Relaxed structures: PbHfO3/Sr0.5Pb0.5HfO3 on PbHfO3(001)

Each layer is strained to the substrate's lattice, and an alloy is one ordered cell. In a superlattice, the layers' middles were held while the interfaces relaxed.

Bulk Sr0.5Pb0.5HfO3, strained in its (001) plane, started from a⁻a⁻c⁺ tilts (Sr0.5Pb0.5HfO3), relaxed in r2SCAN:
{"group": "P2_1/m", "cell": {"a": 5.814, "b": 8.175, "c": 5.814, "beta": 90.0}, "sites": [["Hf", "2a", 0, 0, 0], ["Hf", "2d", 0.5, 0, 0.5], ["O", "2e", 0.0689, 0.75, 0.0112], ["O", "2e", 0.433, 0.75, 0.5079], ["O", "4f", 0.2257, 0.0404, 0.2745], ["O", "4f", 0.2818, 0.0324, 0.7814], ["Pb", "2e", 0.0101, 0.25, 0.5119], ["Sr", "2e", 0.4959, 0.25, 0.0213]]}

Bulk Sr0.5Pb0.5HfO3, strained in its (001) plane, started from a⁻a⁻c⁻ tilts (Sr0.5Pb0.5HfO3), relaxed in r2SCAN:
{"group": "P2/c", "cell": {"a": 5.814, "b": 5.814, "c": 8.156, "beta": 90.01}, "sites": [["Hf", "2c", 0, 0.5, 0], ["Hf", "2d", 0.5, 0, 0], ["O", "2e", 0, 0.4292, 0.25], ["O", "2f", 0.5, 0.0752, 0.25], ["O", "4g", 0.253, 0.2532, 0.5414], ["O", "4g", 0.2536, 0.2538, 0.9586], ["Pb", "2e", 0, 0.0194, 0.75], ["Sr", "2f", 0.5, 0.4937, 0.75]]}

A superlattice of the two layers (24 Hf, 72 O, 17 Pb and 7 Sr atoms), relaxed in r2SCAN:
120
Lattice="5.814 0 0 0 5.814 0 0 0 49.1572" pbc="T T T"
Hf 2.912 2.94 0
O 4.508 4.213 0.248
O 4.182 1.279 0.258
Pb 2.978 0.091 2.034
O 0.339 0.157 2.052
Pb 0.016 2.704 2.065
O 2.519 2.798 2.055
O 4.19 1.29 3.824
O 4.515 4.204 3.849
Hf 2.916 2.934 4.106
Hf 0 5.783 4.114
O 1.268 1.631 4.388
O 1.607 4.519 4.376
Pb 2.885 0.109 6.158
O 5.434 0.055 6.161
O 3.259 2.808 6.158
Pb 0.056 2.878 6.152
O 1.283 1.622 7.928
O 1.624 4.529 7.928
Hf 0 0 8.214
Hf 2.907 2.907 8.214
O 4.19 1.285 8.5
O 4.531 4.192 8.5
O 0.377 0.036 10.267
Pb 5.775 2.846 10.267
O 2.53 2.943 10.267
Pb 2.946 5.753 10.267
O 4.19 1.285 12.035
O 4.531 4.192 12.035
Hf 0 0 12.321
Hf 2.907 2.907 12.321
O 1.283 1.622 12.607
O 1.624 4.529 12.607
Pb 2.868 0.061 14.374
O 3.284 2.871 14.374
Pb 0.039 2.968 14.374
O 5.437 5.778 14.374
O 1.333 1.567 16.137
O 1.574 4.474 16.141
Hf 5.813 0.035 16.416
Hf 2.906 2.939 16.416
O 4.193 1.277 16.672
O 4.531 4.183 16.674
Pb 2.959 0.242 18.5
O 2.627 2.764 18.49
Pb 5.75 3.151 18.484
O 0.289 5.679 18.492
O 4.56 4.151 20.32
O 4.163 1.236 20.353
Hf 0.012 0.054 20.559
Hf 2.894 2.948 20.563
O 1.36 1.542 20.849
O 1.593 4.487 20.853
Sr 2.883 0.148 22.602
O 3.3 2.86 22.593
Pb 5.812 3.147 22.582
O 5.426 5.668 22.597
O 1.359 1.551 24.351
O 1.613 4.515 24.352
Hf 0.003 0.055 24.644
Hf 2.893 2.91 24.637
O 4.174 1.262 24.885
O 4.506 4.216 24.938
O 2.557 2.993 26.683
Pb 5.751 3.055 26.675
O 0.383 5.716 26.684
Sr 2.925 5.712 26.677
O 4.495 4.222 28.413
O 4.165 1.26 28.475
Hf 5.808 0.039 28.732
Hf 2.903 2.908 28.728
O 1.337 1.567 29.039
O 1.608 4.513 29.016
Sr 2.879 0.122 30.764
O 3.306 2.872 30.769
Pb 0.05 3.048 30.762
O 5.41 5.703 30.767
O 1.312 1.596 32.477
O 1.638 4.543 32.542
Hf 0 0 32.807
Hf 2.907 2.907 32.807
O 4.176 1.271 33.072
O 4.502 4.218 33.137
O 0.4 0.065 34.851
Pb 5.755 2.838 34.851
O 2.517 2.953 34.851
Sr 2.931 5.69 34.851
O 4.176 1.271 36.63
O 4.502 4.218 36.565
Hf 0 0 36.895
Hf 2.907 2.907 36.895
O 1.312 1.596 37.225
O 1.638 4.543 37.16
Sr 2.883 0.124 38.938
O 3.297 2.861 38.938
Pb 0.059 2.976 38.938
O 5.414 5.749 38.938
O 1.307 1.606 40.655
O 1.64 4.552 40.72
Hf 2.912 2.913 40.983
Hf 5.813 5.799 40.975
O 4.188 1.286 41.253
O 4.488 4.237 41.306
O 0.403 0.132 43.023
Pb 5.776 2.722 43.028
O 2.509 2.946 43.023
Sr 2.938 5.696 43.027
O 4.212 1.312 44.774
O 4.471 4.261 44.768
Hf 2.912 2.913 45.064
Hf 0.009 5.774 45.061
O 1.651 4.562 45.32
O 1.32 1.599 45.367
Sr 2.893 0.124 47.108
O 5.434 0.122 47.11
Pb 0.048 2.755 47.115
O 3.252 2.803 47.116
O 1.298 1.606 48.858
O 1.633 4.54 48.876
Hf 0.01 5.764 49.149
